Relaxed structures: Ru(0001) on SiO2(111) (α-cristobalite structure)

The metal film is strained to fit the substrate, and the learned potential PET-MAD placed it. DFT then relaxed the substrate's upper half and the film's two nearest planes, with the rest of the film rigid.

The substrate's slab alone (64 O and 32 Si atoms), relaxed in r2SCAN+rVV10:
96
Lattice="6.9253 0 0 0 15.1651 0 0 0 31.3124" pbc="T T F"
O 4.514 3.784 5.529
O 6.15 6.009 5.5
O 1.052 11.367 5.529
O 2.687 13.591 5.5
Si 4.799 5.378 5.773
Si 1.336 12.96 5.773
O 5.914 1.303 6.311
O 3.511 6.261 6.253
O 2.451 8.885 6.311
O 0.048 13.843 6.253
Si 4.87 2.553 6.587
Si 1.407 10.136 6.587
O 3.436 1.875 6.882
O 6.899 9.458 6.882
Si 6.654 0.058 7.119
Si 3.191 7.641 7.119
O 1.179 0.565 7.672
O 4.642 8.147 7.672
O 1.288 3.142 7.768
O 5.54 3.483 7.755
O 4.75 10.724 7.768
O 2.077 11.066 7.755
Si 2.195 1.812 7.913
Si 5.657 9.394 7.913
O 2.214 7.22 8.347
O 5.677 14.803 8.347
Si 0.019 3.789 8.517
Si 3.481 11.372 8.517
O 0.3 5.366 8.651
O 3.763 12.949 8.651
O 2.909 1.812 9.361
Si 1.39 6.3 9.413
O 6.372 9.394 9.361
Si 4.853 13.882 9.413
O 6.722 3.077 9.959
O 3.259 10.66 9.959
O 2.387 5.367 10.265
O 5.85 12.949 10.265
O 0.516 7.231 10.412
O 3.979 14.813 10.412
Si 3.456 1.141 10.718
Si 6.918 8.723 10.718
O 4.715 4.555 10.861
O 1.253 12.137 10.861
Si 5.622 3.244 11.119
Si 2.159 10.826 11.119
O 4.715 1.932 11.377
O 1.253 9.515 11.377
Si 3.463 5.339 11.508
Si 0 12.921 11.508
O 2.287 1.164 11.8
O 5.75 8.747 11.8
O 4.037 6.788 11.879
O 0.574 14.37 11.879
O 6.459 3.417 12.506
O 2.997 11 12.506
Si 1.492 0.171 12.78
O 2.614 4.766 12.754
Si 4.955 7.754 12.78
O 6.076 12.348 12.754
O 0.463 1.091 13.596
O 3.926 8.673 13.596
O 5.988 6.953 13.717
O 2.526 14.535 13.717
Si 0.001 2.612 13.821
Si 3.464 10.195 13.821
Si 2.067 4.79 14.292
Si 5.53 12.372 14.292
O 1.197 3.441 14.521
O 4.66 11.023 14.521
O 5.65 2.414 14.792
O 1.221 6.073 14.797
O 2.187 9.996 14.792
O 4.684 13.656 14.797
O 3.479 4.674 15.104
O 0.016 12.257 15.104
Si 6.627 6.8 15.224
Si 3.165 14.382 15.224
O 3.947 0.614 15.828
O 0.484 8.196 15.828
O 5.99 5.356 15.923
O 2.527 12.939 15.924
O 1.664 0.118 15.954
O 5.127 7.7 15.954
Si 5.033 1.751 16.117
Si 1.57 9.334 16.117
Si 4.554 4.687 16.299
Si 1.092 12.27 16.299
Si 3.843 7.342 16.724
Si 0.38 14.925 16.724
O 4.636 3.155 16.928
O 1.173 10.738 16.928
O 6.205 0.872 16.973
O 2.742 8.455 16.973
O 3.793 5.852 17.315
O 0.331 13.434 17.315

The strained film alone (68 Ru atoms), relaxed in r2SCAN+rVV10:
68
Lattice="6.9253 0 0 0 15.1651 0 0 0 31.3124" pbc="T T F"
Ru 5.716 0.543 19.583
Ru 1.234 1.435 19.583
Ru 3.679 2.327 19.583
Ru 6.123 3.219 19.583
Ru 1.642 4.111 19.583
Ru 4.086 5.003 19.583
Ru 6.53 5.895 19.583
Ru 2.049 6.788 19.583
Ru 4.494 7.679 19.583
Ru 0.012 8.572 19.583
Ru 2.457 9.464 19.583
Ru 4.901 10.356 19.583
Ru 0.42 11.248 19.583
Ru 2.864 12.14 19.583
Ru 5.308 13.032 19.583
Ru 0.827 13.924 19.583
Ru 3.271 14.816 19.583
Ru 4.212 0.868 21.65
Ru 6.656 1.76 21.65
Ru 2.175 2.652 21.65
Ru 4.619 3.544 21.65
Ru 0.138 4.436 21.65
Ru 2.582 5.328 21.65
Ru 5.027 6.22 21.65
Ru 0.545 7.112 21.65
Ru 2.99 8.004 21.65
Ru 5.434 8.896 21.65
Ru 0.953 9.788 21.65
Ru 3.397 10.68 21.65
Ru 5.841 11.572 21.65
Ru 1.36 12.464 21.65
Ru 3.804 13.356 21.65
Ru 6.249 14.248 21.65
Ru 1.768 15.14 21.65
Ru 5.715 0.548 23.79
Ru 1.234 1.44 23.79
Ru 3.679 2.332 23.79
Ru 6.123 3.224 23.79
Ru 1.642 4.116 23.79
Ru 4.086 5.008 23.79
Ru 6.53 5.9 23.79
Ru 2.049 6.792 23.79
Ru 4.493 7.685 23.79
Ru 0.012 8.577 23.79
Ru 2.456 9.469 23.79
Ru 4.901 10.361 23.79
Ru 0.42 11.253 23.79
Ru 2.864 12.145 23.79
Ru 5.308 13.037 23.79
Ru 0.827 13.929 23.79
Ru 3.271 14.821 23.79
Ru 4.222 0.845 25.918
Ru 6.666 1.737 25.918
Ru 2.185 2.63 25.918
Ru 4.629 3.522 25.918
Ru 0.148 4.414 25.918
Ru 2.592 5.306 25.918
Ru 5.036 6.198 25.918
Ru 0.555 7.09 25.918
Ru 2.999 7.982 25.918
Ru 5.444 8.874 25.918
Ru 0.963 9.766 25.918
Ru 3.407 10.658 25.918
Ru 5.851 11.55 25.918
Ru 1.37 12.442 25.918
Ru 3.814 13.334 25.918
Ru 6.258 14.226 25.918
Ru 1.777 15.118 25.918
